Relaxed structures: amorphous SiO2/HfO2 with an oxide layer of 50% Ca and 50% Li

Each slab has the added oxide between SiO2 below and HfO2 above. Learned potentials melted, quenched and relaxed it. DFT then relaxed only its middle, for up to 12 steps.

A slab (Ca4Hf24Li4O102Si24), relaxed in r2SCAN:
158
Lattice="10.5 0 0 0 10.5 0 0 0 28" pbc="T T F"
O 3.003 5.303 5.171
O 2.218 7.992 5.205
O 0.328 6.162 5.405
O 0.389 10.054 5.442
O 3.007 0.001 5.734
O 3.948 2.685 5.725
Si 1.937 6.441 5.71
O 8.006 0.011 5.863
O 9.13 8.247 5.931
Si 4.059 4.326 6.018
O 5.602 4.932 5.952
Si 1.809 9.397 5.967
O 8.254 5.712 6.169
Si 9.46 9.825 6.226
Si 9.542 6.713 6.283
Si 3.913 1.186 6.444
O 5.473 0.71 6.6
Si 6.841 5.403 6.949
Si 6.946 0.243 7.106
O 2.064 6.485 7.335
O 3.537 4.511 7.498
O 1.465 8.93 7.53
O 9.767 10.467 7.716
O 6.519 6.773 7.772
O 10.076 6.903 7.809
O 3.166 1.264 7.889
O 7.048 4.171 8.004
O 6.835 9.361 7.976
O 7.665 1.368 8.057
Si 1.074 7.456 8.17
Si 9.141 1.09 8.732
Si 6.793 7.977 8.831
O 10.055 2.446 8.967
Si 3.951 4.382 9.115
Si 3.159 1.525 9.44
O 4.075 2.835 9.627
Si 6.854 4.164 9.601
O 5.395 4.894 9.69
O 1.544 7.404 9.735
O 8.001 7.711 9.826
O 5.478 8.388 9.83
O 2.835 5.186 9.911
O 3.623 0.096 9.993
O 1.769 1.912 10.139
O 8.73 0.617 10.228
O 8.012 5.107 10.194
O 6.102 0.379 10.368
Si 0.375 2.671 10.389
O 7.084 2.777 10.395
O 0.285 4.279 10.468
Si 4.926 9.794 10.519
Si 2.463 6.495 10.8
Si 7.351 1.23 10.875
Si 8.05 6.532 10.942
O 9.55 6.632 11.544
O 3.746 7.047 11.568
Si 0.026 5.287 11.694
O 10.473 2.127 11.906
O 1.436 6.025 11.994
O 6.834 6.509 11.982
O 4.456 9.514 12.026
O 7.51 1.238 12.471
Hf 5.385 7.725 12.609
O 6.836 9.043 12.714
O 9.839 4.614 12.955
Si 0.799 1.738 13.314
O 1.2 0.184 13.418
Ca 3.475 0.593 13.473
Ca 8.479 3.009 13.524
O 2.151 2.584 13.673
Hf 6.806 0.019 14.009
O 5.266 1.865 14.044
Ca 9.835 6.49 14.112
O 6.365 4.357 14.477
O 10.423 2.219 14.627
O 5.346 6.855 14.569
O 4.96 9.68 14.634
O 8.28 9.489 14.85
Si 5.305 3.14 14.987
O 7.724 1.683 15.115
O 0.809 5.053 15.312
Si 6.461 5.831 15.263
O 7.927 6.502 15.318
O 2.454 7.971 15.273
O 3.886 3.821 15.439
Ca 0.935 9.837 15.493
Hf 1.5 3.141 15.696
Hf 4.37 8.32 15.902
O 10.345 7.613 16.027
O 2.425 1.162 16.294
Hf 8.543 8.442 16.421
O 5.885 2.803 16.543
Hf 1.586 6.515 16.457
Si 7.216 1.783 16.622
O 6.038 5.474 16.809
O 6.291 8.222 16.875
O 6.622 0.316 16.964
O 3.681 6.613 17.079
O 9.773 10.074 17.081
O 2.215 4.575 17.346
Hf 4.196 4.399 17.434
O 0.417 2.61 17.512
O 3.42 9.242 17.555
O 8.264 2.318 17.714
Hf 3.06 0.735 18.14
Li 8.983 3.992 18.111
Hf 9.89 1.034 18.364
O 3.771 2.676 18.365
O 1.393 7.152 18.404
O 8.106 8.05 18.468
Li 1.823 3.296 18.618
Hf 6.637 6.55 18.56
Hf 6.516 9.634 18.572
Hf 3.352 7.548 18.838
O 1.302 0.342 19.054
O 4.884 0.291 19.135
O 8.096 5.331 19.081
O 4.765 5.482 19.12
Li 10.036 7.709 19.138
O 8.21 0.104 19.213
Li 5.537 2.114 19.246
O 5.251 8.088 19.156
O 3.025 1.476 20.77
O 6.522 1.477 20.766
O 10.023 1.478 20.767
O 3.026 6.724 20.753
O 6.529 6.727 20.752
O 10.032 6.724 20.751
O 6.527 4.197 20.945
O 3.029 4.194 20.953
O 10.027 4.197 20.951
O 3.027 9.449 20.957
O 6.526 9.451 20.961
O 10.028 9.45 20.955
Hf 1.277 0.065 21.249
Hf 1.279 5.311 21.233
Hf 4.777 5.313 21.232
Hf 8.278 5.315 21.231
Hf 4.776 0.066 21.253
Hf 8.278 0.066 21.25
Hf 6.526 2.732 22.346
Hf 10.025 2.73 22.349
Hf 3.027 7.973 22.341
Hf 6.528 7.975 22.343
Hf 10.029 7.973 22.339
Hf 3.027 2.729 22.351
O 1.273 1.431 22.724
O 4.778 1.434 22.727
O 8.275 1.436 22.722
O 1.277 6.675 22.709
O 4.78 6.681 22.704
O 8.28 6.682 22.704
O 1.277 3.874 22.767
O 4.778 3.878 22.767
O 8.274 3.88 22.765
O 1.277 9.118 22.771
O 4.774 9.121 22.776
O 8.28 9.122 22.771

A slab (Ca4Hf24Li4O102Si24), relaxed in r2SCAN:
158
Lattice="10.5 0 0 0 10.5 0 0 0 28" pbc="T T F"
O 2.867 2.865 5.422
O 5.545 3.432 5.388
O 0.218 3.483 5.383
O 0.972 0.906 5.52
O 7.656 1.917 5.457
O 0.403 8.743 5.577
O 8.999 10.304 5.577
O 10.279 6.094 5.694
O 8.203 4.44 5.793
Si 1.363 2.436 5.91
Si 7.058 3.302 6.005
Si 9.795 4.607 6.144
O 2.228 7.192 6.107
Si 0.024 10.211 6.098
Si 7.805 0.562 6.322
Si 4.264 2.882 6.268
Si 0.621 7.326 6.317
O 6.435 10.212 6.318
O 4.045 9.175 6.567
O 4.459 1.349 6.797
Si 3.308 7.849 7.115
Si 5.028 10.358 7.1
O 4.31 6.599 7.405
O 1.403 2.57 7.532
O 4.238 3.925 7.525
O 6.815 3.069 7.576
O 0.079 10.281 7.736
O 10.083 4.404 7.756
O 8.265 0.832 7.867
O 2.075 5.135 7.937
O 0.199 7.421 7.902
Si 3.682 5.298 8.159
Si 1.043 3.939 8.332
O 2.537 8.238 8.504
O 5.268 10.115 8.679
Si 9.358 0.05 8.788
Si 6.615 3.185 9.192
Si 1.171 7.712 9.182
O 8.725 9.128 9.167
O 6.534 4.807 9.531
O 5.195 2.458 9.601
O 3.781 5.387 9.791
O 0.69 3.677 9.872
O 9.894 0.862 10.091
O 7.737 2.579 10.116
O 1.448 6.459 10.191
O 7.639 7.061 10.206
O 0.635 8.814 10.235
Si 5.307 9.687 10.226
Li 9.122 3.743 10.437
O 2.731 2.187 10.479
O 4.778 8.19 10.522
Si 8.026 8.579 10.49
Si 7.104 5.636 10.81
O 6.829 9.62 10.826
Si 4.311 1.935 10.852
O 4.465 0.295 11.031
Si 2.72 5.811 10.969
Si 1.63 3.162 11.099
Si 10.12 1.101 11.671
O 8.188 4.853 11.682
Li 6.837 2.472 11.83
O 2.206 4.495 11.786
O 5.915 6.082 11.84
O 9.022 8.649 11.802
Si 0.174 8.836 11.789
Si 4.917 7.365 11.941
O 0.556 2.395 12.034
O 3.402 6.756 12.088
O 4.704 2.533 12.252
O 0.482 10.368 12.306
O 8.755 1.27 12.47
O 0.876 7.821 12.764
O 5.345 8.241 13.202
O 6.809 2.296 13.732
Ca 7.973 4.499 13.949
Ca 4.933 1.153 14.018
Si 8.153 1.474 14.011
Li 3.45 8.319 14.003
Ca 7.508 8.324 14.106
O 9.063 6.495 14.622
O 7.96 10.473 14.607
O 9.093 2.589 14.734
Hf 0.412 7.437 14.719
O 3.299 10.087 14.684
Ca 1.153 0.492 14.861
O 10.303 9.298 15.032
O 2.351 6.979 15.194
O 7.489 4.625 16.291
O 7.785 8.174 16.434
O 4.949 1.115 16.457
O 4.979 8.128 16.477
O 10.137 1.219 16.594
O 10.062 4.602 16.638
O 4.509 4.821 16.642
Hf 3.784 9.94 16.646
O 7.637 1.22 16.724
O 10.405 7.46 16.658
Hf 8.771 10.039 16.696
Hf 8.715 6.272 16.829
Hf 3.568 6.602 16.829
Hf 8.727 2.94 16.869
O 2.162 0.528 16.95
Li 3.683 2.97 17.192
O 2.611 8.487 17.547
O 1.925 3.001 17.88
O 2.012 6.088 18.026
Hf 6.129 1.222 18.131
Hf 5.963 4.647 18.063
Hf 6.242 8.181 18.122
Hf 0.852 1.283 18.164
Hf 0.774 4.557 18.221
O 7.229 6.362 18.225
O 7.261 3.046 18.298
Hf 0.894 7.929 18.258
O 7.396 9.871 18.286
O 10.273 9.778 18.406
O 9.939 2.855 18.636
O 4.747 6.494 18.63
O 4.828 9.922 18.564
O 4.812 2.873 18.654
O 9.936 6.303 18.7
O 0.672 1.122 20.283
O 5.921 1.121 20.281
O 0.674 4.622 20.284
O 5.924 4.623 20.283
O 0.673 8.121 20.282
O 5.923 8.121 20.283
O 3.394 1.12 20.477
O 8.645 1.119 20.476
O 3.394 4.618 20.478
O 8.645 4.618 20.478
O 3.395 8.117 20.478
O 8.644 8.119 20.478
Hf 4.508 2.868 20.766
Hf 9.76 2.868 20.766
Hf 4.509 6.368 20.767
Hf 9.759 6.37 20.766
Hf 4.508 9.869 20.765
Hf 9.758 9.869 20.765
Hf 1.922 1.117 21.866
Hf 7.172 1.117 21.866
Hf 1.923 4.617 21.869
Hf 7.173 4.617 21.868
Hf 1.923 8.116 21.868
Hf 7.173 8.117 21.866
O 0.626 2.871 22.24
O 5.877 2.871 22.238
O 0.626 6.372 22.242
O 5.876 6.371 22.242
O 0.627 9.871 22.24
O 5.876 9.872 22.239
O 3.069 2.867 22.292
O 8.319 2.867 22.291
O 3.067 6.365 22.291
O 8.317 6.366 22.29
O 3.068 9.867 22.289
O 8.318 9.867 22.289

A slab (Ca4Hf24Li4O102Si24), relaxed in r2SCAN:
158
Lattice="10.5 0 0 0 10.5 0 0 0 28" pbc="T T F"
O 1.528 5.65 5.231
O 10.086 7.745 5.33
O 2.357 2.89 5.432
O 7.409 8.107 5.418
O 4.692 8.739 5.371
O 2.846 0.21 5.479
O 0.362 1.265 5.506
O 3.949 4.829 5.855
Si 0.961 7.053 5.912
O 2.122 8.178 5.85
O 8.904 10.155 5.899
Si 1.901 1.433 5.994
Si 2.369 4.428 5.985
O 8.444 2.309 6.131
O 6.804 4.389 6.144
Si 8.849 8.543 6.051
Si 3.306 9.261 6.078
Si 5.981 8.136 6.182
Si 9.491 1.085 6.351
Si 5.364 5.053 6.625
O 5.612 6.641 6.665
Si 8.04 3.655 6.955
O 9.398 4.539 7.206
O 1.598 4.3 7.441
O 0.579 6.617 7.429
O 6.166 9.104 7.489
O 1.927 1.31 7.627
O 8.875 8.168 7.625
O 3.611 9.394 7.677
O 9.86 1.13 7.938
Si 0.256 5.11 7.944
O 5.057 4.369 8.056
O 7.438 3.297 8.432
Si 4.966 9.235 8.568
Si 0.757 1.27 8.743
Si 6.072 3.825 9.23
O 4.84 7.688 9.181
Si 8.746 8.195 9.244
Li 4.247 1.51 9.492
O 0.112 4.947 9.524
O 7.379 7.465 9.579
O 1.082 2.562 9.676
O 5.042 10.3 9.733
O 0.684 0.083 9.843
O 8.668 9.729 9.813
O 6.203 5.256 10.03
Si 5.979 6.851 10.007
O 5.542 2.615 10.096
O 9.912 7.504 10.138
Si 0.781 3.891 10.555
Si 9.85 10.328 10.77
O 2.108 4.552 11.218
Ca 6.507 0.763 11.313
O 9.135 1.193 11.31
Li 4.352 9.118 11.257
O 5.538 7.329 11.488
O 10.212 3.547 11.71
O 1.508 7.085 11.664
Si 10.467 7.641 11.701
O 10.333 9.296 11.916
Si 9.242 2.453 12.387
Si 2.157 5.748 12.363
O 7.704 2.993 12.579
O 4.889 10.162 12.634
O 7.365 9.607 12.8
O 3.663 6.129 12.861
Si 5.233 6.575 12.887
O 9.674 7.006 12.924
O 6.18 5.312 13.05
Li 8.846 8.784 13.547
O 1.349 5.206 13.627
Si 5.967 9.444 13.594
Si 7.193 4.204 13.722
O 9.772 1.843 13.765
O 5.381 7.826 13.933
O 8.541 4.944 14.145
Hf 10.321 5.8 14.708
O 1.115 7.695 14.722
O 6.353 3.36 14.791
O 1.392 10.393 14.82
O 6.132 10.051 15.074
Ca 7.743 1.522 15.193
Hf 0.789 1.849 15.17
O 2.452 2.87 15.332
O 9.451 9.284 15.27
Ca 3.389 7.826 15.423
Si 0.582 9.086 15.368
O 0.004 3.863 15.565
Li 4.15 2.199 15.662
O 3.649 5.962 16.583
O 4.616 0.853 16.841
O 10.443 1.101 16.771
Hf 2.361 4.382 16.792
O 0.595 5.922 16.779
O 8.026 2.995 16.937
Ca 6.115 4.332 17.035
O 8.152 5.638 16.962
O 0.7 8.859 17.004
O 7.713 0.424 17.082
Hf 5.889 9.821 17.128
O 4.66 8.294 17.226
Hf 9.228 9.533 17.42
O 3.929 3.383 17.459
Hf 9.586 4.195 17.474
O 7.453 8.432 17.477
O 1.084 3.369 17.93
Hf 4.012 6.826 18.509
Hf 4.359 1.755 18.587
Hf 7.731 1.805 18.618
Hf 7.885 6.781 18.55
Hf 0.835 7.089 18.552
Hf 0.626 1.597 18.662
O 6.083 2.866 18.81
O 2.499 8.063 18.815
O 9.549 8.056 18.776
O 2.428 5.507 18.905
O 5.965 5.974 18.864
O 5.929 0.232 19.029
O 2.485 0.87 18.971
O 9.431 2.841 19.022
O 9.495 0.26 19.056
O 9.578 5.552 19.075
O 0.73 1.495 20.706
O 4.231 1.493 20.708
O 7.733 1.496 20.707
O 0.733 6.743 20.706
O 4.232 6.743 20.703
O 7.732 6.746 20.705
O 0.736 4.217 20.902
O 4.234 4.217 20.903
O 7.734 4.218 20.901
O 0.738 9.468 20.904
O 4.234 9.467 20.903
O 7.734 9.469 20.902
Hf 2.487 0.082 21.193
Hf 5.984 0.082 21.192
Hf 9.486 0.082 21.19
Hf 2.485 5.332 21.19
Hf 5.984 5.332 21.189
Hf 9.485 5.332 21.188
Hf 0.735 2.745 22.291
Hf 4.234 2.747 22.292
Hf 7.735 2.747 22.291
Hf 0.736 7.995 22.29
Hf 4.234 7.994 22.29
Hf 7.733 7.996 22.29
O 9.485 1.45 22.663
O 2.482 1.454 22.663
O 5.984 1.454 22.663
O 2.485 3.895 22.72
O 5.985 3.894 22.717
O 9.485 3.891 22.713
O 2.486 6.703 22.66
O 5.983 6.702 22.66
O 9.483 6.7 22.66
O 2.485 9.144 22.722
O 5.984 9.143 22.718
O 9.485 9.14 22.713

A slab (Ca4Hf24Li4O102Si24), relaxed in r2SCAN:
158
Lattice="10.5 0 0 0 10.5 0 0 0 28" pbc="T T F"
O 2.196 9.582 5.275
O 3.457 1.497 5.414
O 4.907 9.695 5.434
O 2.229 6.995 5.56
O 3.56 4.339 5.657
O 10.252 8.343 5.791
Si 3.481 10.419 5.846
Si 1.383 8.343 5.994
O 7.583 8.795 6.045
Si 3.714 2.834 6.344
Si 2.72 5.62 6.324
Si 6.082 9.27 6.51
O 9.355 0.16 6.63
O 10.402 2.577 6.555
O 1.267 4.969 6.645
Si 9.071 9.065 6.701
O 5.261 2.635 6.865
O 6.335 0.138 7.326
Si 0.986 3.529 7.319
Si 9.438 1.567 7.411
O 2.467 2.821 7.441
O 5.471 8.047 7.374
O 3.37 10.364 7.486
O 7.912 2.169 7.564
O 3.667 6.087 7.57
O 1.453 8.596 7.6
Si 6.341 1.71 7.681
O 9.073 8.654 8.29
Si 4.519 7.212 8.383
Si 2.511 9.425 8.504
O 0.241 3.894 8.692
O 10.253 1.353 8.805
O 9.43 6.233 9.031
O 3.45 8.221 9.094
O 5.754 2.086 9.174
O 5.326 6.443 9.539
Si 8.888 7.663 9.516
Si 10.416 5.095 9.701
O 1.674 10.146 9.69
O 7.36 7.864 9.952
Si 0.421 0.694 10.135
O 3.433 3.531 10.103
O 1.435 5.576 10.165
Si 4.82 2.64 10.382
Si 6.402 6.799 10.739
O 9.882 7.956 10.755
O 9.689 10.482 10.856
O 9.724 4.429 10.993
Si 2.611 4.676 10.988
O 7.453 5.599 11.055
O 1.121 1.628 11.247
O 4.587 1.281 11.262
O 5.583 3.688 11.338
Ca 2.041 7.837 11.447
O 3.412 5.866 11.674
Si 9.547 9.187 11.833
Si 8.537 4.862 12.006
O 5.746 7.261 12.099
O 1.801 3.901 12.17
Si 1.628 2.346 12.623
O 7.814 3.526 12.633
O 8.178 9.081 12.582
O 0.406 8.996 12.704
Si 6.193 3.635 12.838
Si 4.517 1.228 12.9
O 3.013 1.748 13.177
O 9.067 5.704 13.264
O 3.194 8.069 13.257
O 5.629 2.267 13.532
Hf 4.426 6.463 13.481
Li 8.119 7.387 13.478
O 4.869 10.353 13.633
O 5.916 4.918 13.742
O 0.652 2.422 13.888
O 3.074 5.178 14.469
Ca 0.592 5.283 14.452
O 9.484 0.468 14.563
Li 8.033 4.524 14.558
Ca 7.301 10.04 14.575
Hf 0.194 9.167 14.737
Hf 3.59 9.291 14.877
O 1.869 10.164 14.862
O 8.817 8.234 15.005
Si 10.105 1.895 15.061
O 5.035 7.595 15.056
O 9.131 3.192 15.212
O 1.161 7.419 15.21
Si 3.014 4.737 16.044
O 4.106 0.32 16.319
O 3.749 3.334 16.381
O 1.414 4.533 16.417
O 6.885 0.996 16.464
O 0.113 1.601 16.602
O 6.821 8.888 16.744
Hf 5.169 1.932 16.839
O 7.219 6.303 16.847
O 3.501 6.04 16.895
Hf 8.665 7.77 16.928
O 3.368 8.532 16.88
O 10.486 9.099 16.897
Hf 5.258 7.411 17.147
Ca 8.445 2.44 17.219
O 10.08 6.396 17.214
Li 1.847 2.451 17.257
Hf 1.549 7.466 17.256
O 6.333 3.449 17.652
Hf 0.194 0.032 18.317
O 1.99 0.867 18.277
Hf 3.507 10.118 18.275
Hf 6.994 10.194 18.311
Hf 0.371 4.791 18.38
Hf 7.007 5.061 18.407
O 8.759 0.701 18.516
O 5.19 0.965 18.581
O 8.862 4.088 18.684
O 5.355 6.096 18.664
O 5.232 8.814 18.744
O 1.649 6.234 18.779
O 8.49 8.621 18.769
O 1.704 8.909 18.783
O 1.607 3.402 18.881
Li 3.476 5.691 18.907
O 3.487 9.971 20.446
O 6.989 9.972 20.448
O 10.49 9.972 20.446
O 3.49 4.723 20.465
O 6.992 4.724 20.464
O 10.491 4.724 20.464
O 3.492 7.446 20.649
O 6.991 7.446 20.648
O 10.491 7.446 20.647
O 3.495 2.198 20.654
O 6.994 2.2 20.656
O 10.492 2.201 20.655
Hf 1.741 8.563 20.931
Hf 5.242 8.563 20.93
Hf 8.742 8.562 20.931
Hf 1.744 3.315 20.951
Hf 5.243 3.315 20.951
Hf 8.742 3.316 20.95
Hf 3.493 0.724 22.034
Hf 6.993 0.726 22.035
Hf 10.492 0.726 22.034
Hf 3.491 5.983 22.044
Hf 6.991 5.982 22.045
Hf 10.491 5.982 22.044
O 1.739 4.69 22.419
O 5.241 4.691 22.419
O 8.74 4.69 22.42
O 1.743 9.937 22.399
O 5.24 9.937 22.398
O 8.745 9.935 22.399
O 1.743 1.876 22.47
O 5.245 1.875 22.473
O 8.743 1.875 22.472
O 1.74 7.132 22.464
O 5.241 7.133 22.466
O 8.741 7.132 22.466

A slab (Ca4Hf24Li4O102Si24), relaxed in r2SCAN:
158
Lattice="10.5 0 0 0 10.5 0 0 0 28" pbc="T T F"
O 2.996 5.014 5.043
O 5.366 3.873 5.444
O 5.246 6.572 5.384
Si 4.455 5.193 5.746
O 0.257 4.085 6.007
O 7.318 8.254 5.978
Si 1.819 4.564 6.11
O 7.016 1.911 6.183
O 10.146 8.079 6.332
Si 5.887 7.631 6.468
O 3.101 0.407 6.564
O 2.465 3.141 6.632
Si 5.922 2.995 6.704
O 4.772 8.794 6.721
O 1.563 6.036 6.774
Si 8.675 8.676 6.816
O 8.685 10.321 6.865
Si 8.118 1.306 7.217
Si 0.922 7.451 7.213
O 2.119 8.527 7.15
Si 3.167 1.871 7.312
O 9.255 2.443 7.328
Si 3.418 9.474 7.297
O 4.248 5.209 7.404
O 4.739 2.2 7.46
Si 10.026 3.853 7.461
O 6.521 4.073 7.795
O 6.17 6.789 7.842
O 9.201 5.213 7.861
O 8.483 7.932 8.242
Si 5.619 5.339 8.314
O 7.323 1.287 8.631
O 0.644 3.569 8.615
O 0.328 7.123 8.706
O 2.486 1.594 8.767
Si 9.276 6.598 8.76
O 3.622 9.763 8.9
Li 2.425 5.786 9.126
Si 1.707 2.796 9.59
O 2.596 7.436 9.773
O 5.535 5.338 9.876
Si 7.508 0.755 10.138
O 2.735 4.056 10.07
Si 3.575 8.631 10.122
Li 0.943 8.287 10.236
O 8.876 6.398 10.312
O 0.301 9.946 10.35
O 8.101 9.753 10.371
O 4.997 7.903 10.575
O 8.848 1.471 10.768
O 6.095 0.912 10.856
O 1.04 2.313 10.955
Si 9.494 10.448 11.033
Si 5.343 6.412 11.079
O 4.775 3.017 11.347
Si 3.607 4.072 11.515
O 3.09 9.412 11.45
O 4.104 5.611 11.839
O 6.711 6.508 11.923
Si 8.361 6.458 11.887
Si 5.513 1.758 12.085
Si 1.362 2.245 12.568
O 2.527 3.519 12.632
O 8.923 5.249 12.726
O 8.894 7.769 12.738
O 0.926 8.52 12.688
Si 2.149 9.644 12.723
O 9.468 10.281 12.686
O 1.711 0.701 12.831
O 4.523 0.905 12.989
O 6.703 2.304 13.034
Ca 0.61 5.064 13.267
Si 9.932 8.881 13.345
O 0.265 2.828 13.548
O 2.904 9.345 14.126
O 5.051 3.989 14.209
Si 6.304 2.998 14.463
O 2.664 5.758 14.47
Ca 4.33 7.44 14.561
Hf 4.001 0.498 14.862
O 10.163 8.93 14.928
O 2.813 2.133 15.044
Ca 8.21 5.739 14.972
Li 1.325 7.179 15
O 7.642 3.559 15.114
Hf 3.299 4.034 15.215
O 10.488 5.774 15.174
Ca 9.543 2.344 15.404
O 5.216 9.406 15.387
O 5.662 1.831 15.477
O 6.044 6.333 15.506
O 1.274 7.474 16.83
O 9.402 0.418 16.888
O 1.93 4.208 16.883
O 3.935 0.515 17.032
O 9.57 4.025 17.009
O 4.523 4.091 16.996
O 9.194 7.319 17.011
O 3.935 7.486 17.014
Hf 10.333 9.031 17.032
Hf 0.37 5.602 17.127
Hf 5.466 6.054 17.308
Hf 5.096 9.285 17.364
Hf 5.297 1.981 17.525
O 6.391 0.206 18.013
O 6.396 7.852 17.983
O 7.149 2.513 18.101
O 7.129 5.44 18.234
O 1.33 9.377 18.377
Hf 8.307 0.669 18.535
Hf 8.464 3.932 18.616
Hf 3.034 4.261 18.62
Hf 2.514 7.727 18.55
Hf 8.139 7.269 18.672
O 1.693 5.838 18.81
Li 2.708 0.193 18.861
O 9.073 9.202 18.898
O 4.071 2.46 19.05
O 4.274 5.741 19.086
O 9.522 5.729 19.099
O 3.984 9.145 19.092
O 9.476 2.211 19.163
O 8.183 0.519 20.744
O 8.184 3.996 20.745
O 2.945 7.507 20.75
O 8.196 7.507 20.74
O 2.932 0.519 20.755
O 2.933 3.997 20.753
O 5.461 0.509 20.949
O 5.462 4.003 20.949
O 0.224 7.506 20.941
O 5.472 7.507 20.937
O 0.213 0.509 20.95
O 0.213 4.003 20.951
Hf 4.345 2.256 21.241
Hf 9.596 2.255 21.234
Hf 4.357 5.755 21.231
Hf 9.609 5.754 21.227
Hf 4.356 9.257 21.233
Hf 9.609 9.256 21.225
Hf 1.687 0.507 22.341
Hf 6.94 0.508 22.333
Hf 1.688 4.002 22.34
Hf 6.94 4.002 22.333
Hf 1.694 7.505 22.334
Hf 6.946 7.505 22.325
O 2.982 2.258 22.722
O 8.233 2.257 22.713
O 2.991 5.755 22.704
O 8.241 5.754 22.696
O 2.99 9.258 22.705
O 8.241 9.259 22.694
O 0.539 2.255 22.763
O 5.791 2.257 22.762
O 0.55 5.759 22.758
O 5.801 5.76 22.754
O 0.549 9.252 22.757
O 5.802 9.254 22.755

A slab (Ca4Hf24Li4O102Si24), relaxed in r2SCAN:
158
Lattice="10.5 0 0 0 10.5 0 0 0 28" pbc="T T F"
O 10.183 8.895 5.242
O 0.717 1.18 5.465
O 9.416 6.224 5.513
O 10.373 3.712 5.591
O 7.665 4.291 5.862
Si 0.645 10.102 5.937
O 4.187 0.811 5.96
O 5.076 3.48 6.005
Si 9.2 7.764 6.008
O 2.51 2.918 6.142
O 7.568 8.087 6.062
O 2.205 9.547 6.093
Si 9.216 4.729 6.167
Si 0.905 2.618 6.268
O 4.89 8.663 6.415
Si 3.995 2.358 6.534
Si 6.223 4.49 6.61
O 5.842 6.102 6.572
Si 3.746 9.859 6.633
Si 6.169 7.696 6.87
O 10.27 10.38 7.27
O 9.73 7.758 7.543
O 9.373 4.705 7.797
O 0.59 2.769 7.888
O 6.368 3.982 8.138
O 4.166 2.169 8.154
Si 9.988 9.17 8.284
O 3.679 10.112 8.253
O 6.127 0.39 8.435
O 6.428 7.874 8.494
Si 10.389 3.931 8.809
Si 4.596 0.791 8.916
O 0.977 9.071 8.904
O 8.571 9.499 8.961
Si 7.43 0.131 9.402
O 8.297 1.49 9.407
O 1.091 4.735 9.539
Si 6.052 4.389 9.629
Si 7.341 7.224 9.742
O 4.474 4.709 9.945
O 6.79 5.744 9.966
O 8.946 7.002 10.003
O 9.438 3.58 10.056
O 4.608 0.982 10.531
Si 8.221 2.648 10.511
O 6.706 3.249 10.558
Si 1.055 9.327 10.556
O 6.862 10.447 10.913
O 6.921 7.981 11.088
O 2.501 9.492 11.144
Si 1.232 4.682 11.169
O 0.622 7.804 11.156
O 10.418 10.317 11.151
Si 4.159 5.592 11.283
Si 9.808 6.906 11.403
O 2.552 5.638 11.517
O 4.523 7.167 11.49
O 1.572 3.252 11.795
O 10.425 5.437 11.783
Si 5.427 0.284 11.891
O 8.589 2.307 12.043
Li 8.805 9.659 12.154
Ca 3.783 2.744 12.257
Si 5.858 7.801 12.254
O 4.951 4.794 12.418
Ca 0.275 1.493 12.607
Ca 2.424 7.875 12.611
O 8.968 7.436 12.673
O 5.516 9.306 12.73
O 3.951 0.6 12.785
O 6.203 1.441 12.792
Si 7.733 1.634 13.317
O 6.157 6.954 13.587
O 8.646 0.373 13.669
O 2.058 1.429 14.213
O 0.748 7.253 14.19
Si 3.302 0.31 14.262
O 3.722 3.863 14.372
Hf 5.054 5.394 14.43
O 2.561 9.339 14.375
O 7.656 2.724 14.498
O 0.155 3.355 14.665
Hf 9.269 7.052 14.655
O 3.782 6.715 15.081
Hf 2.056 3.304 15.23
O 8.532 5.339 15.272
Ca 5.905 9.318 15.335
O 4.349 0.417 15.439
O 8.23 8.579 15.406
Hf 8.976 3.478 15.741
Li 0.924 0.846 15.841
Hf 1.527 8.208 15.761
O 0.328 9.665 16.179
O 5.697 5.27 16.353
O 9.712 1.48 16.622
O 10.362 7.042 16.553
O 6.99 0.287 16.721
O 2.201 2.047 16.732
O 2.192 4.833 16.684
Hf 8.863 9.976 16.698
Hf 4.206 6.782 17.141
O 5.542 8.092 17.238
O 2.621 7.941 17.433
O 7.555 3.161 17.465
O 10.221 3.992 17.501
Si 1.193 4.615 17.928
Hf 6.358 4.675 18.111
Hf 6.568 1.489 18.194
O 5.027 3.068 18.203
O 8.714 8.687 18.242
Hf 3.236 2.008 18.42
Hf 10.344 2.039 18.441
Hf 9.656 6.979 18.365
Li 6.731 8.216 18.73
O 4.719 0.621 18.849
O 4.814 5.792 18.835
O 8.094 5.805 18.752
O 0.999 5.95 18.826
O 1.341 0.775 18.875
O 8.457 0.93 18.872
O 1.629 3.379 18.891
Li 2.897 8.703 19.112
O 3.039 1.974 20.505
O 6.538 1.971 20.505
O 10.044 1.976 20.506
O 3.037 7.223 20.503
O 6.542 7.22 20.501
O 10.049 7.226 20.504
O 3.035 4.696 20.701
O 6.537 4.694 20.698
O 10.039 4.697 20.698
O 3.04 9.947 20.704
O 6.539 9.944 20.698
O 10.041 9.947 20.703
Hf 1.29 0.562 20.991
Hf 4.788 0.56 20.989
Hf 8.288 0.558 20.99
Hf 1.288 5.813 20.987
Hf 4.786 5.808 20.983
Hf 8.287 5.809 20.985
Hf 3.035 3.223 22.09
Hf 6.535 3.222 22.089
Hf 10.038 3.225 22.09
Hf 3.039 8.472 22.09
Hf 6.539 8.47 22.088
Hf 10.041 8.474 22.092
O 1.288 1.932 22.463
O 4.787 1.927 22.463
O 8.284 1.927 22.461
O 1.284 4.374 22.516
O 4.787 4.368 22.511
O 8.287 4.369 22.512
O 1.288 7.18 22.463
O 4.79 7.175 22.456
O 8.289 7.177 22.457
O 1.291 9.622 22.52
O 4.79 9.617 22.515
O 8.287 9.618 22.515
